Relaxed structures from a DFT study of these cases:
- an O vacancy near the interface of amorphous Al2O3 on amorphous InGa3Zn2O8
- an O vacancy with added N near the interface of amorphous Al2O3 on amorphous InGa3Zn2O8

They can include metastable forms and reference structures, such as a clean host or a free molecule. Learned potentials proposed many of the starting structures, and made any amorphous part.

A periodic cell (Al52Ga30In10NO157Zn20, charge +1), relaxed in r2SCAN:
270
Lattice="11 0 0 0 11 0 0 0 25.3497" pbc="T T T"
Ga 8.365 3.897 0.236
O 7.874 9.386 0.215
O 0.283 9.904 0.281
In 2.511 3.9 0.457
Zn 7.58 0.341 0.722
Zn 3.616 0.663 0.691
O 5.598 7.195 0.699
Ga 9.587 9.088 0.926
Ga 5.54 5.236 0.969
Ga 3.439 7.342 1.009
O 5.796 3.193 1.214
O 3.684 5.469 1.164
O 8.956 5.455 1.153
O 1.515 7.726 1.196
In 10.989 6.187 1.258
O 8.979 2.809 1.616
O 2.999 2.275 1.676
Zn 10.921 2.856 1.707
O 3.298 10.079 1.719
O 0.365 0.977 1.775
Zn 1.442 9.706 1.903
O 8.982 10.552 2.133
O 6.269 0.344 2.175
O 0.804 4.445 2.31
O 9.858 7.79 2.317
Ga 6.031 2.086 2.622
O 6.005 5.508 2.801
Zn 8.295 6.392 2.759
O 3.93 7.802 2.788
O 7.253 7.989 3.086
Ga 10.283 0.365 3.168
Zn 8.685 3.661 3.28
Ga 5.621 7.281 3.354
Ga 3.849 9.835 3.445
Ga 2.818 1.989 3.454
In 7.28 10.002 3.462
O 0.372 9.816 3.596
O 0.933 6.695 3.848
O 7.272 2.442 3.944
O 4.639 2.528 3.862
Zn 4.767 4.566 3.899
Ga 10.701 8.057 3.952
O 2.863 0.319 4.123
Ga 1.261 4.79 4.068
O 9.998 1.849 4.281
O 8.716 5.23 4.301
Zn 2.774 7.117 4.315
O 5.415 9.733 4.391
O 1.748 2.927 4.57
O 3.098 5.197 4.674
O 8.656 10.666 4.919
O 2.942 8.887 5.037
Zn 1.599 10.325 5.12
Ga 8.301 1.507 5.211
O 5.168 7.195 5.176
Ga 5.476 2.433 5.56
O 5.889 4.243 5.617
O 10.025 7.974 5.626
O 0.509 4.677 5.811
Zn 10.694 2.889 5.853
Ga 4.609 8.822 5.974
O 6.639 1.121 6.099
In 7.799 4.973 6.197
Zn 4.788 5.832 6.416
O 8.741 2.848 6.508
In 2.434 3.842 6.514
Zn 10.731 6.3 6.576
O 4.032 2.409 6.727
In 9.109 9.546 6.679
O 0.536 10.267 6.673
O 4.523 10.415 6.989
O 7.074 9.135 7.199
O 0.951 2.431 7.419
O 1.336 7.013 7.441
Ga 6.301 10.787 7.368
O 9.176 5.72 7.486
Zn 1.501 0.556 7.726
O 6.307 5.963 7.657
Ga 0.845 8.704 7.732
O 3.628 5.057 7.751
O 4.205 8.007 7.782
O 8.832 0.222 8.063
Ga 4.416 1.888 8.44
O 10.106 8.789 8.442
In 8.02 2.194 8.481
O 6.102 1.142 8.682
Zn 2.857 6.667 8.699
Ga 3.845 9.746 8.665
In 6.173 7.792 8.761
O 3.12 0.703 8.876
Ga 5.431 4.794 8.944
O 2.011 9.488 8.869
O 7.11 3.962 9.139
Ga 0.366 2.706 9.178
Zn 8.738 5.115 9.239
O 9.656 3.213 9.533
O 5.469 9.665 9.629
O 0.222 0.848 9.677
O 4.479 3.26 9.661
O 1.589 3.928 9.824
Ga 9.565 10.908 9.772
Ga 9.496 7.855 9.886
O 4.845 6.276 9.953
O 7.768 7.277 9.978
Zn 1.861 10.995 10.321
O 10.024 6.182 10.415
Zn 6.283 0.212 10.53
O 8.185 0.99 10.528
O 2.06 6.868 10.617
Ga 3.057 3.307 10.815
O 9.791 9.431 10.95
In 0.711 5.335 11.215
O 2.949 9.764 11.279
O 2.418 1.705 11.487
In 9.182 2.588 11.617
Ga 4.458 6.346 11.744
Zn 7.891 6.259 11.739
Ga 2.174 8.247 11.855
O 5.235 0.982 11.996
O 3.527 4.65 12.031
O 0.071 3.437 12.12
O 8.261 4.416 12.196
O 6.106 6.824 12.436
Zn 3.588 0.144 12.467
O 10.241 0.96 12.679
Ga 1.007 1.523 12.741
Ga 9.875 9.057 12.789
O 3.527 7.485 12.927
O 8.524 7.796 12.957
O 0.629 8.292 12.988
Ga 6.083 1.802 13.341
O 0.577 5.616 13.327
O 1.909 0.015 13.474
O 7.921 1.97 13.456
Ga 6.773 8.22 13.501
O 5.992 3.619 13.707
Zn 4.142 4.153 13.735
O 6.607 10.022 13.749
Al 7.806 3.969 13.835
Al 0.271 3.996 13.923
O 1.446 2.676 14.068
Ga 9.196 0.802 14.31
Al 0.703 7.047 14.288
O 9.68 9.974 14.387
N 9.582 3.636 14.7
Al 3.79 7.55 14.743
O 7.601 5.545 14.797
O 4.25 5.742 14.977
O 5.514 1.328 15.095
O 5.829 7.614 15.076
O 3.414 9.33 15.087
Al 2.025 10.49 15.119
O 2.146 6.88 15.234
O 10.034 2.233 15.336
Al 6.464 10.81 15.293
O 10.352 7.275 15.377
O 3.46 3.454 15.509
Al 5.939 5.802 15.58
Al 1.854 2.645 15.796
O 1.048 4.331 15.776
Al 2.645 5.239 15.847
Al 8.769 6.529 15.794
O 8.044 0.367 15.893
Al 9.973 9.009 15.932
O 0.682 9.71 16.034
O 2.313 0.969 16.052
O 8.293 8.246 16.128
Al 4.928 2.683 16.168
O 5.864 4.164 16.474
O 5.769 9.801 16.518
Al 9.634 3.582 16.56
Al 4.106 9.369 16.741
Al 6.609 8.224 16.776
O 9 5.208 17.005
O 4.163 7.663 17.04
O 8.037 2.879 17.126
O 6.755 6.384 17.18
Al 8.007 1.168 17.489
Al 7.293 4.484 17.46
O 2.705 5.348 17.603
O 2.948 10.21 17.636
O 4.423 1.946 17.653
O 1.661 2.616 17.742
Al 1.2 9.645 17.77
Al 2.786 1.026 17.928
O 10.305 9.136 18.125
O 10.412 3.447 18.172
Al 2.982 7.018 18.169
O 1.504 7.972 18.212
Al 1.34 4.387 18.34
O 6.613 0.579 18.364
O 9.505 0.828 18.393
O 0.205 5.735 18.549
O 6.937 8.55 18.501
O 1.016 0.255 18.59
Al 0.056 1.83 18.6
Al 9.552 5.114 19
Al 7.35 6.874 19.001
Al 10.872 7.455 18.959
O 9.104 6.907 19.119
Al 5.241 1.557 19.225
O 7.599 4.845 19.155
Al 9.581 10.283 19.34
Al 6.466 10.039 19.478
O 4.775 9.375 19.623
O 3.487 0.963 19.671
O 3.544 6.827 19.804
O 6.069 2.922 20.133
O 1.984 4.284 20.075
O 6.035 6.464 20.123
O 8.096 10.171 20.227
O 0.593 1.932 20.279
Al 1.113 0.172 20.5
Al 6.221 4.717 20.571
Al 4.984 7.867 20.633
O 2.207 9.758 20.594
O 5.788 0.474 20.65
O 9.909 4.702 20.686
O 0.321 7.488 20.674
Al 3.883 10.497 20.692
O 10.56 10.358 20.772
Al 3.046 5.522 20.855
Al 1.424 3.069 21.273
O 4.462 4.603 21.398
Al 6.671 1.826 21.502
O 6.378 8.699 21.475
Al 0.163 5.838 21.577
Al 1.839 8.172 21.551
O 3.703 8.238 21.898
Al 7.742 9.633 21.89
O 8.354 2.37 21.968
O 7.284 4.897 22.049
O 1.917 6.272 21.973
Al 8.967 4.232 22.156
O 1.119 0.426 22.288
O 2.788 2.466 22.27
O 0.529 4.017 22.419
O 4.01 10.951 22.496
Al 10.735 10.204 22.605
Al 4.226 3.411 22.692
O 9.208 9.077 22.716
O 7.21 0.142 22.848
O 9.86 6.048 22.766
O 5.72 2.482 22.857
O 0.918 8.847 23.041
Al 2.586 0.842 23.072
O 5.093 6.404 23.383
Al 8.556 1.408 23.476
Al 6.663 5.778 23.465
Al 4.292 7.915 23.502
Al 5.478 10.823 23.528
Al 9.331 7.491 23.554
O 10.044 0.499 23.88
O 9.334 3.758 23.944
O 7.658 7.136 24.035
Al 0.1 3.973 24.095
O 5.489 9.148 24.107
O 4.109 3.502 24.447
O 2.966 8.026 24.646
O 2.165 0.558 24.719
Al 5.764 2.608 24.785
O 6.699 4.595 24.84
Al 1.136 8.397 24.791
O 5.183 0.874 24.907
O 7.592 1.938 24.877
O 0.976 5.18 25.008
O 10.349 7.71 24.989
O 0.569 2.601 25.1
Al 6.66 8.213 25.073
Al 0.458 0.758 25.252

A periodic cell (Al52Ga30In10NO157Zn20, charge +1), relaxed in r2SCAN:
270
Lattice="11 0 0 0 11 0 0 0 25.3497" pbc="T T T"
O 7.861 9.402 0.207
Ga 8.333 3.917 0.282
O 0.278 9.935 0.289
In 2.508 3.923 0.449
Zn 7.521 0.337 0.666
Zn 3.611 0.689 0.696
O 5.595 7.22 0.693
Ga 9.577 9.12 0.922
Ga 5.534 5.268 0.963
Ga 3.429 7.368 1.01
O 8.942 5.492 1.131
O 5.8 3.227 1.214
O 3.677 5.495 1.155
O 1.509 7.755 1.199
In 10.978 6.22 1.256
O 8.989 2.852 1.649
O 3.001 2.306 1.678
Zn 10.929 2.888 1.731
O 3.283 10.11 1.727
O 0.366 1.008 1.785
Zn 1.43 9.727 1.915
O 8.968 10.578 2.117
O 6.252 0.375 2.163
O 0.795 4.489 2.318
O 9.842 7.813 2.311
Ga 6.018 2.113 2.621
O 5.995 5.538 2.798
Zn 8.283 6.411 2.764
O 3.921 7.83 2.782
O 7.241 8.015 3.085
Ga 10.262 0.391 3.157
Zn 8.681 3.684 3.322
Ga 5.608 7.311 3.35
In 7.262 10.032 3.438
Ga 2.805 2.022 3.454
Ga 3.834 9.878 3.452
O 0.348 9.842 3.596
O 4.626 2.56 3.864
Zn 4.749 4.595 3.885
O 0.916 6.736 3.861
O 7.249 2.467 3.952
Ga 10.674 8.088 3.95
O 2.839 0.356 4.128
Ga 1.248 4.834 4.075
O 9.984 1.874 4.272
O 8.694 5.266 4.321
Zn 2.761 7.157 4.311
O 5.403 9.785 4.393
O 1.733 2.965 4.567
O 3.088 5.234 4.675
O 8.625 10.697 4.902
O 2.926 8.929 5.026
Zn 1.573 10.357 5.12
Ga 8.289 1.532 5.209
O 5.141 7.244 5.168
Ga 5.472 2.479 5.56
O 5.871 4.291 5.609
O 9.965 7.996 5.611
Zn 10.683 2.917 5.844
O 0.493 4.709 5.815
Ga 4.59 8.867 5.972
O 6.634 1.179 6.131
In 7.768 5.012 6.232
Zn 4.759 5.869 6.391
O 8.741 2.887 6.482
In 2.421 3.861 6.507
Zn 10.684 6.327 6.557
O 4.033 2.457 6.736
In 9.053 9.563 6.654
O 0.487 10.302 6.656
O 4.482 10.461 6.982
O 7.019 9.175 7.187
O 0.941 2.458 7.409
O 1.285 7.075 7.386
Ga 6.257 10.829 7.37
O 9.145 5.777 7.515
O 6.261 6.044 7.641
Zn 1.473 0.574 7.72
O 3.604 5.098 7.743
Ga 0.789 8.751 7.73
O 4.148 8.058 7.783
O 8.806 0.253 8.013
In 7.993 2.202 8.432
Ga 4.401 1.937 8.456
O 10.049 8.856 8.459
Zn 2.799 6.712 8.635
O 6.075 1.166 8.702
Ga 3.798 9.8 8.661
In 6.119 7.846 8.762
O 3.095 0.758 8.876
Ga 5.38 4.837 8.904
O 1.956 9.561 8.851
O 7.058 3.982 8.955
Ga 0.336 2.727 9.162
Zn 8.697 5.086 9.245
O 9.618 3.221 9.487
O 5.413 9.711 9.632
O 0.192 0.878 9.659
O 4.448 3.306 9.677
Ga 9.557 10.897 9.7
O 1.568 3.918 9.853
Ga 9.412 7.911 9.899
O 4.841 6.308 9.958
O 7.673 7.414 10.039
Zn 1.848 0.092 10.329
O 9.879 6.219 10.445
Zn 6.275 0.232 10.538
O 8.186 0.966 10.505
O 1.897 6.914 10.463
Ga 3.045 3.336 10.866
O 9.771 9.485 10.947
In 0.61 5.357 11.131
O 2.91 9.815 11.251
O 2.416 1.72 11.539
In 9.157 2.52 11.595
Ga 4.521 6.323 11.746
Zn 7.893 6.296 11.747
Ga 2.085 8.276 11.68
O 8.021 4.336 11.964
O 5.291 0.994 12.054
O 10.878 3.561 12.082
O 3.586 4.667 12.06
Zn 3.661 0.111 12.474
O 6.098 6.799 12.558
O 10.307 0.987 12.792
O 3.429 7.487 12.768
Ga 9.828 9.186 12.798
Ga 1.091 1.435 12.858
O 0.591 8.363 12.881
O 8.512 7.881 12.96
O 0.631 5.652 13.226
Ga 6.126 1.776 13.442
O 7.988 2 13.513
Al 7.747 3.941 13.649
Ga 6.786 8.195 13.625
O 2.059 10.997 13.587
O 5.992 3.612 13.829
Al 0.113 4.086 13.845
Zn 4.185 4.247 13.806
O 6.518 9.99 13.86
O 1.335 2.784 14.013
Al 0.649 7.099 14.133
O 9.716 10.036 14.441
Ga 9.397 0.937 14.549
O 8.43 5.448 14.52
Al 3.517 7.527 14.525
N 9.332 4.122 14.645
O 4.145 5.882 14.998
O 3.496 9.202 15.134
O 5.498 1.361 15.181
O 2.012 6.889 15.178
O 10.458 7.356 15.338
O 6.187 7.474 15.277
Al 2.17 10.49 15.259
Al 6.46 10.836 15.382
O 3.331 3.534 15.489
O 10.45 2.025 15.775
Al 1.522 2.602 15.79
O 0.853 4.37 15.765
Al 2.464 5.216 15.803
Al 8.981 6.55 15.83
O 8.052 0.415 15.932
Al 10.099 9.055 15.92
O 2.351 1.049 16.052
O 0.764 9.726 16.074
Al 4.833 2.807 16.182
Al 5.393 6.15 16.253
O 8.511 8.244 16.27
Al 9.674 3.558 16.457
O 5.731 4.354 16.607
O 5.838 9.728 16.583
Al 4.202 9.205 16.809
Al 6.878 8.28 16.867
O 9.004 5.232 17.031
O 8.001 2.926 17.06
O 4.264 7.453 17.139
O 6.79 6.438 17.402
Al 8.004 1.229 17.525
Al 7.303 4.537 17.471
O 2.994 10.193 17.508
O 2.64 5.325 17.561
O 4.413 2.037 17.678
O 1.613 2.646 17.741
Al 1.24 9.651 17.817
Al 2.796 1.073 17.893
O 10.374 3.494 18.196
Al 2.939 6.931 18.229
O 1.555 7.978 18.244
O 10.378 9.158 18.217
O 6.607 0.602 18.381
O 9.49 0.847 18.434
Al 1.287 4.374 18.37
Al 0.034 1.847 18.541
O 1.065 0.278 18.564
O 0.22 5.774 18.563
O 7.066 8.607 18.601
Al 9.568 5.096 18.995
Al 10.879 7.479 19.011
Al 7.393 6.901 19.12
Al 5.242 1.575 19.228
O 7.623 4.804 19.201
O 9.134 6.902 19.199
Al 9.575 10.313 19.375
O 3.479 0.953 19.635
O 4.761 9.346 19.572
Al 6.474 10.049 19.557
O 3.56 6.777 19.83
O 1.977 4.298 20.095
O 0.584 1.946 20.242
O 6.081 2.885 20.19
O 6.056 6.461 20.194
O 8.106 10.298 20.297
Al 1.126 0.199 20.478
O 5.723 0.449 20.65
Al 6.248 4.683 20.584
Al 4.987 7.866 20.633
O 2.214 9.771 20.586
O 9.946 4.728 20.7
O 0.339 7.493 20.72
Al 3.903 10.507 20.671
O 10.585 10.367 20.782
Al 3.051 5.505 20.908
Al 1.414 3.055 21.267
O 4.478 4.595 21.417
O 6.394 8.769 21.404
Al 6.693 1.744 21.562
Al 0.182 5.837 21.608
Al 1.843 8.2 21.573
O 3.71 8.254 21.892
Al 7.739 9.705 21.931
O 8.373 2.403 21.951
O 1.932 6.279 22.019
Al 8.973 4.243 22.123
O 7.301 4.907 22.067
O 1.117 0.469 22.273
O 2.796 2.471 22.258
O 0.541 4.005 22.433
O 3.994 10.954 22.501
Al 10.736 10.254 22.607
Al 4.237 3.397 22.691
O 9.209 9.114 22.74
O 7.141 0.196 22.822
O 9.874 6.013 22.826
O 5.729 2.482 22.881
Al 2.582 0.855 23.067
O 0.924 8.893 23.052
O 5.095 6.433 23.382
Al 6.662 5.799 23.458
Al 4.285 7.937 23.503
Al 5.464 10.848 23.526
Al 8.729 1.713 23.561
Al 9.337 7.507 23.551
O 10.077 0.584 23.906
O 9.339 3.624 23.939
O 7.657 7.162 24.013
Al 0.107 3.992 24.102
O 5.491 9.164 24.089
O 4.106 3.51 24.448
O 2.961 8.056 24.648
O 2.167 0.582 24.718
Al 5.758 2.619 24.789
O 6.705 4.63 24.841
Al 1.132 8.434 24.797
O 5.191 0.88 24.929
O 7.587 1.986 24.906
O 0.961 5.213 25.01
O 10.348 7.74 24.988
O 0.597 2.641 25.127
Al 6.655 8.228 25.058
Al 0.47 0.79 25.268

A periodic cell (Al52Ga30In10NO157Zn20, charge +1), relaxed in r2SCAN:
270
Lattice="11 0 0 0 11 0 0 0 25.3497" pbc="T T T"
O 7.888 9.404 0.242
Ga 8.381 3.921 0.254
O 0.31 9.934 0.298
In 2.535 3.925 0.449
Zn 7.588 0.36 0.735
Zn 3.644 0.695 0.711
O 5.624 7.203 0.73
Ga 9.61 9.121 0.936
Ga 5.56 5.246 0.977
Ga 3.459 7.358 1.018
O 5.827 3.217 1.225
O 3.704 5.485 1.181
O 8.973 5.476 1.176
O 1.539 7.753 1.216
In 0.006 6.218 1.272
O 8.992 2.834 1.635
O 3.026 2.314 1.681
Zn 10.934 2.893 1.712
O 3.325 10.103 1.721
O 0.389 1.017 1.789
Zn 1.47 9.734 1.912
O 9.002 10.586 2.143
O 6.28 0.377 2.189
O 0.81 4.479 2.323
O 9.871 7.822 2.324
Ga 6.043 2.118 2.64
O 6.024 5.518 2.815
Zn 8.32 6.421 2.778
O 3.95 7.827 2.793
O 7.27 8.012 3.095
Ga 10.3 0.408 3.171
Zn 8.692 3.694 3.293
Ga 5.639 7.294 3.34
Ga 3.88 9.869 3.443
Ga 2.83 2.037 3.456
In 7.298 10.026 3.456
O 0.392 9.859 3.598
O 4.649 2.57 3.875
Zn 4.77 4.604 3.913
O 0.95 6.736 3.853
Ga 10.723 8.103 3.944
O 7.275 2.482 3.967
O 2.903 0.364 4.111
Ga 1.268 4.832 4.073
O 9.998 1.881 4.294
O 8.72 5.257 4.326
Zn 2.788 7.157 4.319
O 5.44 9.779 4.399
O 1.755 2.966 4.575
O 3.104 5.236 4.698
O 8.643 10.708 4.928
O 2.968 8.928 5.028
Zn 1.641 10.383 5.102
Ga 8.299 1.544 5.228
O 5.191 7.224 5.168
Ga 5.465 2.473 5.58
O 5.874 4.282 5.644
O 10.005 8.007 5.594
Zn 10.68 2.941 5.844
O 0.497 4.72 5.802
Ga 4.641 8.855 5.962
O 6.64 1.182 6.145
In 7.782 5.008 6.21
Zn 4.769 5.888 6.423
O 8.739 2.886 6.529
In 2.422 3.89 6.518
Zn 10.712 6.348 6.546
O 0.578 10.317 6.645
O 4.01 2.448 6.736
In 9.068 9.558 6.655
O 4.51 10.444 6.982
O 7.026 9.156 7.167
O 0.919 2.505 7.415
O 1.353 7.041 7.368
Ga 6.284 10.818 7.378
O 9.163 5.783 7.496
Zn 1.457 0.636 7.702
O 6.289 6.009 7.672
Ga 0.893 8.745 7.658
O 3.62 5.096 7.771
O 4.191 8.023 7.762
O 8.783 0.215 8.058
O 10.144 8.777 8.317
Ga 4.373 1.9 8.446
In 7.958 2.188 8.475
Ga 3.818 9.77 8.644
O 6.045 1.148 8.707
Zn 2.812 6.713 8.692
O 3.067 0.709 8.846
In 6.137 7.835 8.751
Ga 5.378 4.821 8.925
O 2.012 9.43 8.906
O 7.052 3.971 9.082
Ga 0.289 2.731 9.167
Zn 8.725 5.059 9.19
O 0.195 0.864 9.581
O 9.586 3.229 9.566
O 5.414 9.68 9.643
O 4.42 3.281 9.666
O 1.486 3.956 9.834
Ga 9.529 7.906 9.751
Ga 9.526 10.984 9.785
O 7.77 7.476 9.949
O 4.837 6.287 9.991
Zn 1.808 10.993 10.295
O 9.974 6.229 10.418
O 8.123 1.027 10.493
Zn 6.217 0.229 10.573
O 1.994 6.869 10.608
Ga 2.968 3.304 10.774
O 9.833 9.454 10.859
In 0.666 5.338 11.269
O 2.868 9.804 11.326
O 2.343 1.699 11.433
Zn 8.205 6.432 11.56
In 9.046 2.635 11.68
Ga 4.353 6.245 11.749
Ga 2.131 8.255 11.832
O 5.172 1.003 12.026
O 3.281 4.669 12.02
O 8.082 4.544 12.061
O 10.945 3.445 12.182
Zn 3.542 0.164 12.511
O 10.262 0.913 12.525
O 6.09 6.477 12.551
Ga 0.984 1.543 12.736
Ga 9.868 9.155 12.7
O 3.54 7.5 12.867
O 8.472 7.873 12.885
O 0.571 8.261 12.95
Al 6.838 4.944 13.193
O 7.859 1.833 13.275
Ga 6.061 1.926 13.309
O 5.604 3.714 13.411
O 0.376 5.577 13.367
O 1.867 0.064 13.538
Ga 6.763 8.177 13.575
Zn 3.644 3.894 13.742
O 6.516 9.968 13.731
O 1.7 2.776 13.954
Al 0.288 3.904 13.963
Ga 9.216 0.953 14.235
Al 0.601 7.03 14.279
O 9.666 10.063 14.279
O 7.389 5.676 14.713
Al 3.716 7.534 14.679
N 10.036 2.654 14.861
O 4.162 5.731 14.981
O 5.546 1.43 15.074
O 5.705 7.642 15.07
O 3.326 9.291 15.1
O 2.072 6.88 15.188
Al 1.978 10.513 15.179
Al 6.466 10.861 15.233
O 10.238 7.317 15.328
O 3.373 3.47 15.662
O 0.975 4.362 15.712
Al 5.795 5.844 15.701
O 8.079 0.362 15.843
Al 8.636 6.552 15.769
Al 9.896 9.07 15.767
Al 1.718 2.595 15.863
Al 2.577 5.25 15.87
O 10.907 2.04 16.017
O 8.21 8.335 16.017
O 2.409 0.972 16.092
O 0.595 9.736 16.068
Al 4.879 2.699 16.214
O 5.867 4.171 16.485
O 5.728 9.87 16.476
Al 9.75 3.425 16.567
O 9.013 5.065 16.687
Al 4.078 9.366 16.718
Al 6.558 8.294 16.761
O 8.103 2.775 17.07
O 6.866 6.428 17.105
O 4.255 7.677 17.127
Al 7.398 4.375 17.352
Al 8.045 1.089 17.478
O 2.71 5.379 17.62
O 4.45 1.935 17.704
O 2.926 10.17 17.661
O 1.683 2.656 17.834
Al 1.152 9.629 17.814
Al 2.802 1.009 17.965
Al 3.028 7.035 18.216
O 1.528 7.943 18.205
O 10.328 3.45 18.282
O 10.362 9.117 18.3
O 6.637 0.549 18.362
Al 1.434 4.388 18.446
O 9.496 0.786 18.462
O 6.963 8.559 18.471
O 1.034 0.273 18.614
Al 0.047 1.836 18.61
O 0.246 5.685 18.602
Al 7.388 6.852 18.916
O 7.656 4.801 19.05
O 9.138 6.83 19.006
Al 10.899 7.424 18.971
Al 9.601 5.031 19.06
Al 5.271 1.538 19.255
Al 9.589 10.264 19.424
Al 6.499 10.052 19.455
O 3.527 0.917 19.706
O 4.844 9.357 19.693
O 3.587 6.819 19.849
O 6.1 2.925 20.143
O 6.09 6.446 20.063
O 2.051 4.289 20.152
O 0.61 1.949 20.303
O 8.09 10.078 20.274
Al 1.119 0.19 20.526
Al 6.259 4.713 20.548
O 2.191 9.746 20.606
O 5.863 0.477 20.669
O 0.325 7.465 20.699
Al 5.047 7.839 20.678
Al 3.877 10.441 20.728
O 9.914 4.717 20.759
O 10.554 10.413 20.85
Al 3.087 5.541 20.925
Al 1.454 3.058 21.315
O 4.516 4.621 21.425
Al 6.703 1.837 21.512
Al 0.188 5.84 21.63
Al 1.842 8.176 21.578
O 6.404 8.579 21.623
O 3.72 8.268 21.909
Al 7.742 9.587 21.945
O 8.376 2.372 22.002
O 7.301 4.914 22.047
O 1.944 6.297 22.021
Al 8.967 4.226 22.2
O 1.162 0.44 22.316
O 2.835 2.47 22.292
O 0.579 4.034 22.451
O 4.044 10.948 22.515
Al 10.756 10.225 22.649
Al 4.269 3.418 22.704
O 9.902 6.055 22.832
O 9.232 9.083 22.765
O 7.238 0.12 22.891
O 5.755 2.482 22.872
Al 2.629 0.852 23.095
O 0.938 8.863 23.066
O 5.101 6.424 23.406
Al 8.568 1.39 23.497
Al 6.676 5.803 23.465
Al 4.318 7.948 23.513
Al 9.353 7.5 23.594
Al 5.505 10.835 23.558
O 10.073 0.518 23.91
O 9.355 3.778 23.972
Al 0.117 4.011 24.116
O 7.678 7.141 24.072
O 5.496 9.171 24.165
O 4.146 3.526 24.457
O 2.195 0.589 24.742
O 2.987 8.042 24.66
Al 5.796 2.629 24.797
O 6.72 4.608 24.839
Al 1.162 8.417 24.812
O 5.206 0.9 24.924
O 7.616 1.95 24.893
O 1 5.214 25.027
O 10.374 7.736 25.021
O 0.597 2.636 25.116
Al 6.679 8.225 25.101
Al 0.487 0.79 25.268
